Relaxed structures from a DFT study of Al on Si's site in Si3N4 (P63/m)

They can include metastable forms and reference structures, such as a clean host or a free molecule. Learned potentials proposed many of the starting structures, and made any amorphous part.

A periodic cell (AlN96Si71, net moment 1 μB), relaxed in HSE06:
168
Lattice="0 -13.173 0 11.4082 -6.5865 0 -3.8027 6.5865 11.6245" pbc="T T T"
N 8.636 -15.361 0.725
Si 5.476 -14.663 0.725
Al 2.367 -14.264 0.726
Si 10.032 -14.33 0.725
N 5.215 -12.961 0.725
N 1.388 -11.187 0.727
N 8.976 -11.209 0.724
Si -0.199 -10.501 0.727
Si 7.393 -10.499 0.724
N 0.002 -8.782 0.728
N 7.607 -8.786 0.724
N 4.822 -8.739 0.728
Si 1.591 -8.108 0.728
Si 9.202 -8.116 0.725
Si 6.236 -7.742 0.728
N 1.399 -6.383 0.726
N 9.029 -6.387 0.727
N 5.197 -4.668 0.727
Si 3.612 -4.004 0.726
N 3.879 -2.252 0.726
N 0.956 -2.227 0.725
N 10.398 -17.583 2.184
Si 7.84 -15.862 2.181
N 6.261 -15.135 2.181
N 9.989 -13.383 2.176
Si 5.173 -12.004 2.182
Si 9.809 -11.658 2.179
Si 2.215 -11.628 2.2
N 3.81 -10.951 2.18
N 6.585 -10.995 2.178
Si 4.018 -9.243 2.18
N 10.016 -8.57 2.189
N 2.429 -8.546 2.182
N 6.215 -6.801 2.187
Si 1.364 -5.44 2.181
Si 9.003 -5.44 2.181
Si 6.034 -5.083 2.186
N -0.011 -4.407 2.198
N 2.79 -4.436 2.175
N 7.618 -4.399 2.179
Si 0.197 -2.685 2.171
N 2.406 -13.31 2.268
N 3.802 -2.191 3.541
N 8.63 -15.355 3.635
Si 5.404 -14.68 3.622
Si 10.026 -14.323 3.631
N 5.222 -12.961 3.632
N 8.973 -11.209 3.632
Si -0.211 -10.487 3.641
Si 7.392 -10.5 3.632
N -0.004 -8.772 3.639
N 4.819 -8.75 3.638
N 7.604 -8.786 3.643
Si 1.592 -8.107 3.636
Si 9.195 -8.111 3.637
Si 6.229 -7.745 3.641
N 1.41 -6.382 3.635
N 9.021 -6.383 3.637
N 5.184 -4.616 3.627
Si 3.596 -3.921 3.621
N 1.018 -2.184 3.632
Si 2.4 -1.128 3.632
N 1.38 -11.156 3.653
Si 5.184 -12.015 5.087
Si 2.21 -11.649 5.09
N 3.803 -10.977 5.089
N 6.584 -10.993 5.087
Si 4.012 -9.26 5.087
N 2.427 -8.554 5.091
N -1.411 -6.791 5.081
N 6.198 -6.79 5.089
Si 1.379 -5.429 5.083
Si 8.989 -5.431 5.088
Si -1.593 -5.065 5.084
Si 6.015 -5.067 5.086
N -0.001 -4.392 5.09
N 2.787 -4.405 5.075
N 7.605 -4.392 5.082
Si 0.211 -2.675 5.084
Si 7.815 -2.678 5.083
N -1.376 -1.972 5.09
N 6.225 -1.973 5.075
N 2.39 -0.205 5.103
N -1.021 2.182 5.093
N 8.619 -15.349 6.533
N 5.216 -12.967 6.537
N 1.374 -11.201 6.546
N 8.979 -11.2 6.533
Si -0.21 -10.497 6.545
Si 7.395 -10.495 6.538
N 4.818 -8.758 6.54
N 7.605 -8.778 6.542
Si 1.592 -8.103 6.542
Si 9.199 -8.105 6.541
Si -1.388 -7.74 6.531
Si 6.224 -7.74 6.541
N 1.415 -6.378 6.536
N 9.02 -6.378 6.541
N 5.176 -4.615 6.535
Si 3.592 -3.91 6.532
N 1.018 -2.179 6.541
N 3.802 -2.193 6.508
Si 5.394 -1.518 6.532
Si 2.416 -1.155 6.543
N -0.002 -8.779 6.564
Si 5.187 -12.018 7.991
N 3.803 -10.979 7.993
N 6.584 -10.992 7.989
Si 4.013 -9.264 7.991
N 2.422 -8.559 7.998
N -1.413 -6.792 7.972
N 6.193 -6.788 7.991
Si 1.381 -5.428 7.987
Si -1.594 -5.063 7.988
Si 6.012 -5.064 7.99
N 0 -4.391 7.992
N 2.783 -4.406 7.983
N 7.604 -4.39 7.984
Si 0.209 -2.675 7.993
Si 7.815 -2.674 7.992
N -1.373 -1.966 7.992
N 6.226 -1.974 7.983
N 2.397 -0.206 7.994
Si -2.423 1.158 7.994
Si 2.213 1.518 7.993
N -1.017 2.183 8.002
Si 7.394 -10.486 9.439
N 4.828 -8.767 9.439
N 7.602 -8.772 9.446
Si -1.403 -7.714 9.443
Si 6.224 -7.736 9.443
N 1.421 -6.375 9.442
N -2.423 -4.569 9.426
N 5.171 -4.622 9.44
Si 3.589 -3.914 9.44
N 1.017 -2.167 9.443
N 3.801 -2.2 9.426
Si -2.211 -1.521 9.444
Si 5.391 -1.524 9.438
Si 2.425 -1.159 9.441
N -2.393 0.205 9.442
N 5.218 0.203 9.441
N -2.787 4.404 9.443
N 0 -8.778 9.534
Si 1.602 -8.093 9.452
N 1.382 1.97 9.451
Si -0.206 2.666 9.456
N -1.396 -6.724 10.808
Si 5.2 -12.027 10.897
N 3.815 -10.986 10.897
N 6.595 -10.997 10.896
Si 4.038 -9.275 10.893
N 2.458 -8.548 10.893
N 6.186 -6.796 10.898
Si 1.37 -5.418 10.892
Si 6.006 -5.071 10.894
Si -1.588 -5.042 10.878
N 0.007 -4.365 10.9
N 2.783 -4.409 10.895
N 7.595 -4.406 10.877
Si 0.215 -2.657 10.9
Si 7.803 -2.685 10.904
N -1.373 -1.959 10.899
N 6.213 -1.984 10.886
N 2.413 -0.215 10.893
Si -2.438 1.147 10.896
Si 2.231 1.503 10.893
N -1.013 2.151 10.902

A periodic cell (AlN96Si71, charge -1), relaxed in HSE06:
168
Lattice="0 -13.173 0 11.4082 -6.5865 0 -3.8027 6.5865 11.6245" pbc="T T T"
N 8.634 -15.363 0.724
Si 5.405 -14.711 0.725
Al 2.441 -14.305 0.726
Si 10.028 -14.333 0.723
N 5.214 -12.973 0.726
N 1.39 -11.193 0.727
N 8.979 -11.207 0.724
Si -0.195 -10.504 0.726
Si 7.393 -10.502 0.725
N 0.003 -8.783 0.725
N 7.607 -8.787 0.728
N 4.823 -8.743 0.728
Si 1.592 -8.102 0.727
Si 9.204 -8.116 0.726
Si 6.234 -7.74 0.729
N 1.402 -6.38 0.726
N 9.026 -6.386 0.726
N 5.188 -4.668 0.728
Si 3.615 -3.915 0.727
N 3.883 -2.254 0.725
N 0.961 -2.215 0.726
N 10.399 -17.587 2.181
Si 7.825 -15.853 2.181
N 6.257 -15.132 2.187
N 9.988 -13.383 2.173
Si 5.173 -12.021 2.176
Si 9.816 -11.656 2.178
Si 2.217 -11.646 2.2
N 3.811 -10.957 2.181
N 6.584 -10.999 2.178
Si 4.017 -9.251 2.179
N 10.018 -8.57 2.189
N 2.432 -8.545 2.18
N 6.215 -6.799 2.188
Si 1.382 -5.429 2.18
Si 8.997 -5.436 2.179
Si 6.022 -5.076 2.181
N -0.006 -4.404 2.198
N 2.793 -4.426 2.179
N 7.615 -4.397 2.181
Si 0.209 -2.679 2.169
N 2.409 -13.321 2.273
N 8.634 -15.359 3.635
Si 5.394 -14.693 3.627
Si 10.025 -14.326 3.627
N 5.224 -12.965 3.635
N 8.975 -11.208 3.63
Si -0.209 -10.489 3.637
Si 7.391 -10.502 3.63
N -0.002 -8.773 3.629
N 4.821 -8.753 3.636
N 7.604 -8.787 3.644
Si 1.592 -8.105 3.633
Si 9.196 -8.112 3.636
Si 6.229 -7.743 3.638
N 1.409 -6.382 3.635
N 9.019 -6.384 3.635
N 5.18 -4.616 3.63
Si 3.591 -3.904 3.626
N 1.019 -2.181 3.636
N 3.802 -2.19 3.648
Si 2.416 -1.134 3.642
N 1.381 -11.157 3.652
Si 5.183 -12.019 5.084
Si 2.208 -11.65 5.092
N 3.804 -10.977 5.09
N 6.584 -10.995 5.086
Si 4.013 -9.262 5.085
N 2.431 -8.552 5.087
N -1.415 -6.79 5.076
N 6.198 -6.79 5.088
Si 1.381 -5.431 5.084
Si 8.988 -5.432 5.086
Si -1.593 -5.064 5.081
Si 6.012 -5.064 5.083
N -0.001 -4.392 5.091
N 2.785 -4.412 5.083
N 7.605 -4.393 5.084
Si 0.215 -2.675 5.083
Si 7.816 -2.677 5.084
N -1.375 -1.972 5.09
N 6.232 -1.971 5.084
N 2.383 -0.201 5.114
N -1.019 2.177 5.089
N 8.624 -15.353 6.535
N 5.216 -12.968 6.538
N 1.375 -11.195 6.548
N 8.979 -11.196 6.53
Si -0.212 -10.495 6.543
Si 7.394 -10.495 6.536
N -0.001 -8.779 6.529
N 4.822 -8.761 6.537
N 7.605 -8.779 6.542
Si 1.591 -8.106 6.539
Si 9.199 -8.106 6.54
Si -1.385 -7.74 6.527
Si 6.224 -7.739 6.54
N 1.41 -6.381 6.538
N 9.016 -6.38 6.539
N 5.175 -4.615 6.536
Si 3.589 -3.909 6.536
N 1.019 -2.179 6.543
N 3.801 -2.194 6.543
Si 5.394 -1.522 6.536
Si 2.419 -1.153 6.549
Si 5.185 -12.019 7.991
N 3.804 -10.979 7.991
N 6.585 -10.994 7.989
Si 4.014 -9.262 7.99
N 2.431 -8.555 7.99
N -1.421 -6.788 7.962
N 6.192 -6.789 7.99
Si 1.379 -5.433 7.992
Si -1.595 -5.064 7.986
Si 6.013 -5.063 7.989
N 0 -4.392 7.991
N 2.782 -4.41 7.988
N 7.604 -4.392 7.983
Si 0.211 -2.677 7.994
Si 7.82 -2.674 7.995
N -1.372 -1.966 7.992
N 6.23 -1.974 7.987
N 2.394 -0.203 8
Si -2.421 1.157 7.993
Si 2.21 1.522 7.998
N -1.017 2.175 7.994
Si 7.396 -10.488 9.44
N -0.001 -8.777 9.427
N 4.831 -8.771 9.438
N 7.603 -8.773 9.444
Si 1.592 -8.106 9.448
Si -1.386 -7.721 9.434
Si 6.223 -7.738 9.443
N 1.421 -6.379 9.441
N -2.422 -4.571 9.426
N 5.172 -4.622 9.441
Si 3.588 -3.916 9.444
N 1.018 -2.169 9.444
N 3.8 -2.201 9.437
Si -2.21 -1.518 9.445
Si 5.393 -1.526 9.441
Si 2.426 -1.158 9.446
N -2.394 0.205 9.442
N 5.217 0.203 9.442
N -2.784 4.406 9.442
N 1.378 1.972 9.452
Si -0.211 2.683 9.452
N -1.394 -6.735 10.803
Si 5.194 -12.023 10.897
N 3.812 -10.983 10.895
N 6.596 -10.999 10.895
Si 4.023 -9.266 10.893
N 2.455 -8.545 10.888
N 6.186 -6.796 10.897
Si 1.37 -5.434 10.9
Si -1.586 -5.06 10.878
Si 6.013 -5.069 10.894
N 0.008 -4.371 10.898
N 2.781 -4.413 10.897
N 7.599 -4.404 10.877
Si 0.215 -2.665 10.901
Si 7.814 -2.679 10.908
N -1.371 -1.959 10.898
N 6.216 -1.984 10.888
N 2.412 -0.212 10.896
Si -2.421 1.158 10.897
Si 2.22 1.511 10.9
N -1.01 2.161 10.899
